Relaxed structures: NaNb0.75Sb0.25O3/NaSbO3 on SrTiO3(001)

Each layer is strained to the substrate's lattice, and an alloy is one ordered cell. In a superlattice, the layers' middles were held while the interfaces relaxed.

A superlattice of the two layers (Na24Nb8O72Sb16), relaxed in r2SCAN:
120
Lattice="5.524 0 0 0 5.524 0 0.0005 0.0156 46.0783" pbc="T T T"
Nb 0.004 0.006 0.016
Sb 2.765 2.768 0.025
O 3.979 1.229 0.331
O 4.304 3.986 0.319
O 0.392 0.056 1.939
Na 5.481 2.635 1.942
O 2.285 2.867 1.946
Na 2.791 5.392 1.942
O 3.978 1.224 3.563
O 4.309 3.98 3.576
Nb 0.003 0.002 3.87
Sb 2.764 2.765 3.864
O 1.22 1.547 4.164
O 1.551 4.307 4.175
Na 2.734 0.133 5.807
O 3.172 2.687 5.796
Na 0.033 2.893 5.807
O 5.132 5.468 5.8
O 1.2 1.567 7.462
O 1.563 4.326 7.455
Nb 0 0.006 7.734
Nb 2.762 2.768 7.734
O 3.962 1.209 8.012
O 4.325 3.968 8.006
O 0.39 0.07 9.668
Na 5.493 2.641 9.662
O 2.353 2.846 9.671
Na 2.79 5.404 9.664
O 3.972 1.224 11.302
O 4.312 3.983 11.306
Nb 0 0.009 11.601
Sb 2.762 2.771 11.601
O 1.213 1.558 11.896
O 1.553 4.317 11.899
Na 2.734 0.137 13.538
O 3.172 2.695 13.531
Na 0.032 2.9 13.54
O 5.135 5.471 13.534
O 1.199 1.573 15.199
O 1.563 4.334 15.191
Nb 0 0.012 15.468
Nb 2.763 2.774 15.469
O 3.961 1.214 15.746
O 4.327 3.974 15.738
O 0.384 0.075 17.408
Na 5.493 2.649 17.399
O 2.355 2.853 17.404
Na 2.789 5.412 17.4
O 3.971 1.235 19.032
O 4.308 3.994 19.037
Nb 0 0.019 19.336
Sb 2.762 2.781 19.335
O 1.214 1.566 19.615
O 1.552 4.324 19.622
Na 2.732 0.174 21.246
Na 0.045 2.933 21.248
O 3.24 2.67 21.256
O 5.109 5.465 21.268
O 1.17 1.598 22.83
O 1.595 4.357 22.821
Sb 0 0.01 23.18
Sb 2.763 2.772 23.17
O 3.927 1.187 23.516
O 4.357 3.947 23.511
O 0.492 0.129 25.085
Na 5.48 2.589 25.081
O 2.272 2.896 25.082
Na 2.807 5.35 25.082
O 3.93 1.19 26.647
O 4.357 3.953 26.647
Sb 0 0.014 26.994
Sb 2.762 2.776 26.991
O 1.167 1.599 27.337
O 1.594 4.361 27.339
Na 2.718 0.202 28.901
O 3.252 2.659 28.901
Na 0.044 2.963 28.901
O 5.033 5.421 28.902
O 1.168 1.601 30.466
O 1.595 4.363 30.466
Sb 0 0.016 30.811
Sb 2.762 2.778 30.811
O 3.93 1.193 31.156
O 4.357 3.955 31.156
O 0.491 0.133 32.719
Na 5.48 2.59 32.719
O 2.271 2.895 32.719
Na 2.807 5.352 32.719
O 3.93 1.193 34.282
O 4.357 3.955 34.282
Sb 0 0.016 34.628
Sb 2.762 2.778 34.628
O 1.168 1.601 34.973
O 1.595 4.363 34.973
Na 2.718 0.203 36.536
O 3.253 2.66 36.536
Na 0.045 2.965 36.536
O 5.033 5.422 36.536
O 1.168 1.6 38.1
O 1.596 4.362 38.098
Sb 0.001 0.015 38.443
Sb 2.763 2.777 38.446
O 3.931 1.192 38.791
O 4.358 3.955 38.791
O 0.495 0.13 40.351
Na 5.482 2.591 40.356
O 2.274 2.897 40.355
Na 2.809 5.351 40.355
O 3.93 1.189 41.918
O 4.36 3.948 41.925
Sb 2.766 2.773 42.267
Sb 0.002 5.536 42.254
O 1.174 1.598 42.607
O 1.596 4.357 42.616
Na 2.732 0.176 44.186
O 3.246 2.669 44.181
Na 0.05 2.936 44.185
O 5.108 5.469 44.165
O 1.224 1.562 45.814
O 1.551 4.319 45.801
